Relaxed structures from a DFT study of SiCl2I2 adsorbed on Si-terminated tetragonal MoSi2(112)

They can include metastable forms and reference structures, such as a clean host or a free molecule. Learned potentials proposed many of the starting structures, and made any amorphous part.

A slab (Cl2I2Mo24Si61), relaxed in rev-vdW-DF2 with the first 48 atoms held:
89
Lattice="12.8556 0 0 -3.222 9.6417 0 0 0 27.5" pbc="T T F"
Si 3.178 3.18 6
Si 9.606 3.18 6
Si -0.039 6.394 6
Si 6.389 6.394 6
Si 3.172 9.608 6
Si 9.6 9.608 6
Si 5.609 2.397 6.673
Si 12.036 2.397 6.673
Si 2.392 5.611 6.673
Si 8.82 5.611 6.673
Si -0.825 8.825 6.673
Si 5.603 8.825 6.673
Mo 1.581 1.583 7.321
Mo 8.009 1.583 7.321
Mo 4.793 4.797 7.321
Mo 11.22 4.797 7.321
Mo 1.576 8.011 7.321
Mo 8.004 8.011 7.321
Si 3.982 0.769 7.968
Si 10.41 0.769 7.968
Si 0.765 3.983 7.968
Si 7.193 3.983 7.968
Si 3.977 7.197 7.968
Si 10.404 7.197 7.968
Si 3.196 3.199 8.641
Si 9.624 3.199 8.641
Si -0.02 6.413 8.641
Si 6.407 6.413 8.641
Si 3.191 9.627 8.641
Si 9.619 9.627 8.641
Mo 5.597 2.385 9.289
Mo 12.024 2.385 9.289
Mo 2.38 5.599 9.289
Mo 8.808 5.599 9.289
Mo -0.836 8.813 9.289
Mo 5.591 8.813 9.289
Si 1.57 1.571 9.937
Si 7.997 1.571 9.937
Si 4.781 4.785 9.937
Si 11.209 4.785 9.937
Si 1.564 7.999 9.937
Si 7.992 7.999 9.937
Si 4 0.787 10.609
Si 10.428 0.787 10.609
Si 0.784 4.001 10.609
Si 7.212 4.001 10.609
Si 3.995 7.215 10.609
Si 10.423 7.215 10.609
Mo 3.189 3.187 11.262
Mo 9.616 3.191 11.263
Mo -0.029 6.404 11.263
Mo 6.4 6.404 11.264
Mo 3.181 9.616 11.258
Mo 9.614 9.617 11.27
Si 12.032 2.412 11.824
Si 2.395 5.619 11.848
Si 5.598 8.834 11.837
Si 5.611 2.4 11.86
Si 8.819 5.615 11.856
Si -0.823 8.827 11.853
Si 1.602 1.571 12.72
Si 8.012 1.572 12.74
Si 4.803 4.783 12.733
Si 11.23 4.786 12.734
Si 1.586 7.998 12.731
Si 8.014 7.995 12.725
Mo 4.023 0.808 13.171
Mo 10.45 0.807 13.156
Mo 0.809 4.021 13.167
Mo 7.235 4.021 13.166
Mo -2.408 7.233 13.174
Mo 4.017 7.236 13.171
Si 9.648 3.145 13.864
Si 3.223 3.153 13.86
Si 0.004 6.363 13.861
Si 6.434 6.361 13.864
Si 3.214 9.587 13.853
Si 9.635 9.565 13.869
Si -0.588 2.277 14.279
Si 2.595 5.521 14.325
Si 9.03 5.51 14.34
Si -0.609 8.728 14.334
Si 5.821 8.732 14.295
Si 5.806 2.315 14.36
I 8.125 1.802 17.129
I -0.764 2.426 17.443
Cl 7.391 8.706 17.557
Si 10.197 0.986 18.153
Cl 10.088 1.017 20.2

A slab (Cl2I2Mo24Si61), relaxed in rev-vdW-DF2 with the first 48 atoms held:
89
Lattice="12.8556 0 0 -3.222 9.6417 0 0 0 27.5" pbc="T T F"
Si 3.178 3.18 6
Si 9.606 3.18 6
Si -0.039 6.394 6
Si 6.389 6.394 6
Si 3.172 9.608 6
Si 9.6 9.608 6
Si 5.609 2.397 6.673
Si 12.036 2.397 6.673
Si 2.392 5.611 6.673
Si 8.82 5.611 6.673
Si -0.825 8.825 6.673
Si 5.603 8.825 6.673
Mo 1.581 1.583 7.321
Mo 8.009 1.583 7.321
Mo 4.793 4.797 7.321
Mo 11.22 4.797 7.321
Mo 1.576 8.011 7.321
Mo 8.004 8.011 7.321
Si 3.982 0.769 7.968
Si 10.41 0.769 7.968
Si 0.765 3.983 7.968
Si 7.193 3.983 7.968
Si 3.977 7.197 7.968
Si 10.404 7.197 7.968
Si 3.196 3.199 8.641
Si 9.624 3.199 8.641
Si -0.02 6.413 8.641
Si 6.407 6.413 8.641
Si 3.191 9.627 8.641
Si 9.619 9.627 8.641
Mo 5.597 2.385 9.289
Mo 12.024 2.385 9.289
Mo 2.38 5.599 9.289
Mo 8.808 5.599 9.289
Mo -0.836 8.813 9.289
Mo 5.591 8.813 9.289
Si 1.57 1.571 9.937
Si 7.997 1.571 9.937
Si 4.781 4.785 9.937
Si 11.209 4.785 9.937
Si 1.564 7.999 9.937
Si 7.992 7.999 9.937
Si 4 0.787 10.609
Si 10.428 0.787 10.609
Si 0.784 4.001 10.609
Si 7.212 4.001 10.609
Si 3.995 7.215 10.609
Si 10.423 7.215 10.609
Mo 3.188 3.192 11.262
Mo 9.617 3.189 11.262
Mo -0.028 6.402 11.261
Mo 6.401 6.404 11.262
Mo 3.186 9.617 11.265
Mo 9.609 9.616 11.259
Si 5.609 2.408 11.838
Si 8.82 5.619 11.85
Si -0.828 8.834 11.835
Si 12.039 2.401 11.857
Si 2.393 5.616 11.859
Si 5.605 8.829 11.853
Si 1.587 1.571 12.741
Si 8.022 1.571 12.728
Si 4.8 4.789 12.734
Si 11.231 4.784 12.73
Si 1.587 7.999 12.732
Si 8.012 8 12.734
Mo 4.025 0.809 13.152
Mo 10.451 0.808 13.17
Mo 0.807 4.021 13.168
Mo 7.235 4.021 13.168
Mo -2.409 7.236 13.17
Mo 4.018 7.234 13.169
Si 3.219 3.152 13.863
Si 9.649 3.154 13.859
Si 0.008 6.362 13.856
Si 6.432 6.37 13.859
Si 3.211 9.579 13.867
Si 9.642 9.586 13.855
Si 5.804 2.309 14.301
Si 9.025 5.522 14.328
Si -0.606 8.73 14.294
Si 5.798 8.743 14.335
Si -0.622 2.313 14.351
Si 2.589 5.523 14.35
I 1.814 1.491 17.214
I 1.462 8.22 17.264
Cl 5.399 2.157 17.669
Si 3.962 0.756 18.147
Cl 3.836 0.655 20.19

A slab (Cl2I2Mo24Si61), relaxed in rev-vdW-DF2 with the first 48 atoms held:
89
Lattice="12.8556 0 0 -3.222 9.6417 0 0 0 27.5" pbc="T T F"
Si 3.178 3.18 6
Si 9.606 3.18 6
Si -0.039 6.394 6
Si 6.389 6.394 6
Si 3.172 9.608 6
Si 9.6 9.608 6
Si 5.609 2.397 6.673
Si 12.036 2.397 6.673
Si 2.392 5.611 6.673
Si 8.82 5.611 6.673
Si -0.825 8.825 6.673
Si 5.603 8.825 6.673
Mo 1.581 1.583 7.321
Mo 8.009 1.583 7.321
Mo 4.793 4.797 7.321
Mo 11.22 4.797 7.321
Mo 1.576 8.011 7.321
Mo 8.004 8.011 7.321
Si 3.982 0.769 7.968
Si 10.41 0.769 7.968
Si 0.765 3.983 7.968
Si 7.193 3.983 7.968
Si 3.977 7.197 7.968
Si 10.404 7.197 7.968
Si 3.196 3.199 8.641
Si 9.624 3.199 8.641
Si -0.02 6.413 8.641
Si 6.407 6.413 8.641
Si 3.191 9.627 8.641
Si 9.619 9.627 8.641
Mo 5.597 2.385 9.289
Mo 12.024 2.385 9.289
Mo 2.38 5.599 9.289
Mo 8.808 5.599 9.289
Mo -0.836 8.813 9.289
Mo 5.591 8.813 9.289
Si 1.57 1.571 9.937
Si 7.997 1.571 9.937
Si 4.781 4.785 9.937
Si 11.209 4.785 9.937
Si 1.564 7.999 9.937
Si 7.992 7.999 9.937
Si 4 0.787 10.609
Si 10.428 0.787 10.609
Si 0.784 4.001 10.609
Si 7.212 4.001 10.609
Si 3.995 7.215 10.609
Si 10.423 7.215 10.609
Mo 3.188 3.189 11.263
Mo 9.619 3.189 11.269
Mo -0.028 6.402 11.262
Mo 6.398 6.405 11.263
Mo 3.183 9.616 11.261
Mo 9.611 9.617 11.262
Si 5.604 2.405 11.837
Si 8.816 5.626 11.825
Si -0.823 8.834 11.848
Si 12.039 2.398 11.855
Si 2.392 5.616 11.853
Si 5.604 8.828 11.861
Si 1.591 1.571 12.733
Si 8.021 1.567 12.724
Si 4.801 4.784 12.735
Si 11.24 4.786 12.718
Si 1.586 7.996 12.73
Si 8.01 8.001 12.739
Mo 4.024 0.807 13.172
Mo 10.452 0.805 13.169
Mo 0.806 4.021 13.17
Mo 7.235 4.022 13.157
Mo -2.408 7.234 13.167
Mo 4.019 7.235 13.171
Si 9.643 3.139 13.868
Si 3.219 3.151 13.863
Si 0.005 6.364 13.861
Si 6.431 6.362 13.864
Si 3.22 9.571 13.856
Si 9.645 9.579 13.86
Si -0.617 2.307 14.337
Si 5.844 2.292 14.293
Si 2.601 5.519 14.336
Si 9.046 5.495 14.28
Si -0.612 8.726 14.324
Si 5.81 8.727 14.358
I 8.335 1.634 17.134
Cl 5.538 4.05 17.536
I 8.865 5.606 17.466
Si 7.46 3.682 18.152
Cl 7.474 3.561 20.198

A slab (Cl2I2Mo24Si61), relaxed in rev-vdW-DF2 with the first 48 atoms held:
89
Lattice="12.8556 0 0 -3.222 9.6417 0 0 0 27.5" pbc="T T F"
Si 3.178 3.18 6
Si 9.606 3.18 6
Si -0.039 6.394 6
Si 6.389 6.394 6
Si 3.172 9.608 6
Si 9.6 9.608 6
Si 5.609 2.397 6.673
Si 12.036 2.397 6.673
Si 2.392 5.611 6.673
Si 8.82 5.611 6.673
Si -0.825 8.825 6.673
Si 5.603 8.825 6.673
Mo 1.581 1.583 7.321
Mo 8.009 1.583 7.321
Mo 4.793 4.797 7.321
Mo 11.22 4.797 7.321
Mo 1.576 8.011 7.321
Mo 8.004 8.011 7.321
Si 3.982 0.769 7.968
Si 10.41 0.769 7.968
Si 0.765 3.983 7.968
Si 7.193 3.983 7.968
Si 3.977 7.197 7.968
Si 10.404 7.197 7.968
Si 3.196 3.199 8.641
Si 9.624 3.199 8.641
Si -0.02 6.413 8.641
Si 6.407 6.413 8.641
Si 3.191 9.627 8.641
Si 9.619 9.627 8.641
Mo 5.597 2.385 9.289
Mo 12.024 2.385 9.289
Mo 2.38 5.599 9.289
Mo 8.808 5.599 9.289
Mo -0.836 8.813 9.289
Mo 5.591 8.813 9.289
Si 1.57 1.571 9.937
Si 7.997 1.571 9.937
Si 4.781 4.785 9.937
Si 11.209 4.785 9.937
Si 1.564 7.999 9.937
Si 7.992 7.999 9.937
Si 4 0.787 10.609
Si 10.428 0.787 10.609
Si 0.784 4.001 10.609
Si 7.212 4.001 10.609
Si 3.995 7.215 10.609
Si 10.423 7.215 10.609
Mo 3.188 3.192 11.262
Mo 9.617 3.189 11.262
Mo -0.028 6.402 11.261
Mo 6.401 6.404 11.262
Mo 3.186 9.617 11.265
Mo 9.609 9.616 11.259
Si 5.609 2.408 11.838
Si 8.82 5.619 11.85
Si -0.828 8.834 11.835
Si 12.039 2.401 11.857
Si 2.393 5.616 11.859
Si 5.605 8.829 11.853
Si 1.587 1.571 12.741
Si 8.022 1.571 12.728
Si 4.8 4.789 12.734
Si 11.231 4.784 12.73
Si 1.587 7.998 12.732
Si 8.012 8 12.733
Mo 4.025 0.809 13.152
Mo 10.451 0.808 13.17
Mo 0.807 4.021 13.168
Mo 7.235 4.021 13.168
Mo -2.409 7.236 13.17
Mo 4.018 7.234 13.169
Si 3.219 3.152 13.863
Si 9.649 3.154 13.859
Si 0.008 6.362 13.855
Si 6.432 6.37 13.859
Si 3.211 9.578 13.867
Si 9.641 9.586 13.855
Si 5.804 2.309 14.301
Si 2.589 5.523 14.35
Si 9.025 5.522 14.328
Si -0.606 8.73 14.294
Si 5.798 8.742 14.335
Si -0.622 2.312 14.351
I 1.812 1.481 17.213
I 1.452 8.202 17.265
Cl 5.398 2.136 17.674
Si 3.957 0.738 18.148
Cl 3.828 0.635 20.191

A slab (Cl2I2Mo24Si61), relaxed in rev-vdW-DF2 with the first 48 atoms held:
89
Lattice="12.8556 0 0 -3.222 9.6417 0 0 0 27.5" pbc="T T F"
Si 3.178 3.18 6
Si 9.606 3.18 6
Si -0.039 6.394 6
Si 6.389 6.394 6
Si 3.172 9.608 6
Si 9.6 9.608 6
Si 5.609 2.397 6.673
Si 12.036 2.397 6.673
Si 2.392 5.611 6.673
Si 8.82 5.611 6.673
Si -0.825 8.825 6.673
Si 5.603 8.825 6.673
Mo 1.581 1.583 7.321
Mo 8.009 1.583 7.321
Mo 4.793 4.797 7.321
Mo 11.22 4.797 7.321
Mo 1.576 8.011 7.321
Mo 8.004 8.011 7.321
Si 3.982 0.769 7.968
Si 10.41 0.769 7.968
Si 0.765 3.983 7.968
Si 7.193 3.983 7.968
Si 3.977 7.197 7.968
Si 10.404 7.197 7.968
Si 3.196 3.199 8.641
Si 9.624 3.199 8.641
Si -0.02 6.413 8.641
Si 6.407 6.413 8.641
Si 3.191 9.627 8.641
Si 9.619 9.627 8.641
Mo 5.597 2.385 9.289
Mo 12.024 2.385 9.289
Mo 2.38 5.599 9.289
Mo 8.808 5.599 9.289
Mo -0.836 8.813 9.289
Mo 5.591 8.813 9.289
Si 1.57 1.571 9.937
Si 7.997 1.571 9.937
Si 4.781 4.785 9.937
Si 11.209 4.785 9.937
Si 1.564 7.999 9.937
Si 7.992 7.999 9.937
Si 4 0.787 10.609
Si 10.428 0.787 10.609
Si 0.784 4.001 10.609
Si 7.212 4.001 10.609
Si 3.995 7.215 10.609
Si 10.423 7.215 10.609
Mo 3.189 3.19 11.262
Mo 9.616 3.188 11.261
Mo -0.026 6.403 11.265
Mo 6.398 6.402 11.259
Mo 3.183 9.617 11.262
Mo 9.611 9.62 11.262
Si 5.609 2.405 11.85
Si 8.816 5.62 11.835
Si -0.824 8.836 11.838
Si 12.037 2.402 11.859
Si 2.393 5.615 11.853
Si 5.606 8.829 11.857
Si 1.589 1.575 12.733
Si 8.02 1.57 12.729
Si 4.801 4.786 12.733
Si 11.232 4.785 12.732
Si 1.589 7.999 12.728
Si 8.01 7.999 12.741
Mo 4.024 0.807 13.168
Mo 10.452 0.807 13.168
Mo 0.807 4.02 13.169
Mo 7.236 4.022 13.17
Mo -2.408 7.237 13.152
Mo 4.018 7.236 13.17
Si 9.652 3.148 13.856
Si 3.221 3.155 13.859
Si 0 6.364 13.867
Si 6.43 6.372 13.855
Si 3.216 9.581 13.859
Si 9.641 9.58 13.863
Si -0.621 2.308 14.35
Si 5.814 2.308 14.328
Si 2.588 5.528 14.335
Si 9.039 5.516 14.294
Si -0.628 8.736 14.3
Si 5.801 8.74 14.351
I 8.245 7.947 17.207
I 11.073 4.997 17.273
Cl -1.017 8.567 17.663
Si 10.382 7.188 18.146
Cl 10.255 7.096 20.189

A slab (Cl2I2Mo24Si61), relaxed in rev-vdW-DF2 with the first 48 atoms held:
89
Lattice="12.8556 0 0 -3.222 9.6417 0 0 0 27.5" pbc="T T F"
Si 3.178 3.18 6
Si 9.606 3.18 6
Si -0.039 6.394 6
Si 6.389 6.394 6
Si 3.172 9.608 6
Si 9.6 9.608 6
Si 5.609 2.397 6.673
Si 12.036 2.397 6.673
Si 2.392 5.611 6.673
Si 8.82 5.611 6.673
Si -0.825 8.825 6.673
Si 5.603 8.825 6.673
Mo 1.581 1.583 7.321
Mo 8.009 1.583 7.321
Mo 4.793 4.797 7.321
Mo 11.22 4.797 7.321
Mo 1.576 8.011 7.321
Mo 8.004 8.011 7.321
Si 3.982 0.769 7.968
Si 10.41 0.769 7.968
Si 0.765 3.983 7.968
Si 7.193 3.983 7.968
Si 3.977 7.197 7.968
Si 10.404 7.197 7.968
Si 3.196 3.199 8.641
Si 9.624 3.199 8.641
Si -0.02 6.413 8.641
Si 6.407 6.413 8.641
Si 3.191 9.627 8.641
Si 9.619 9.627 8.641
Mo 5.597 2.385 9.289
Mo 12.024 2.385 9.289
Mo 2.38 5.599 9.289
Mo 8.808 5.599 9.289
Mo -0.836 8.813 9.289
Mo 5.591 8.813 9.289
Si 1.57 1.571 9.937
Si 7.997 1.571 9.937
Si 4.781 4.785 9.937
Si 11.209 4.785 9.937
Si 1.564 7.999 9.937
Si 7.992 7.999 9.937
Si 4 0.787 10.609
Si 10.428 0.787 10.609
Si 0.784 4.001 10.609
Si 7.212 4.001 10.609
Si 3.995 7.215 10.609
Si 10.423 7.215 10.609
Mo 3.188 3.19 11.27
Mo 9.626 3.185 11.254
Mo -0.023 6.406 11.261
Mo 6.395 6.411 11.257
Mo 3.184 9.62 11.268
Mo 9.612 9.62 11.259
Si 5.608 2.398 11.836
Si 12.03 2.406 11.845
Si 2.393 5.614 11.844
Si 8.826 5.617 11.837
Si 5.6 8.829 11.846
Si -0.819 8.831 11.856
Si 1.597 1.57 12.736
Si 4.81 4.78 12.748
Si 11.227 4.785 12.731
Si 1.585 8.013 12.744
Si 8.003 8 12.72
Si 8.005 1.584 12.755
Mo 7.235 4.017 13.121
Mo 10.435 7.225 13.141
Mo 4.011 0.796 13.183
Mo 10.446 0.8 13.171
Mo 0.806 4.019 13.176
Mo 4.013 7.231 13.17
Si -0.024 6.387 13.845
Si 9.644 9.554 13.848
Si 3.227 3.146 13.874
Si 9.634 3.162 13.855
Si 6.427 6.372 13.858
Si 3.177 9.593 13.897
Si -0.603 2.284 14.31
Si 2.546 5.554 14.314
Si 8.952 5.565 14.301
Si 5.717 8.795 14.318
Si 5.77 2.368 14.374
Si -0.684 8.723 14.443
I 6.188 2.896 16.835
Cl 2.575 8.71 16.802
I -1.213 8.331 16.957
Si 4.244 0.585 17.1
Cl 4.221 0.704 19.223
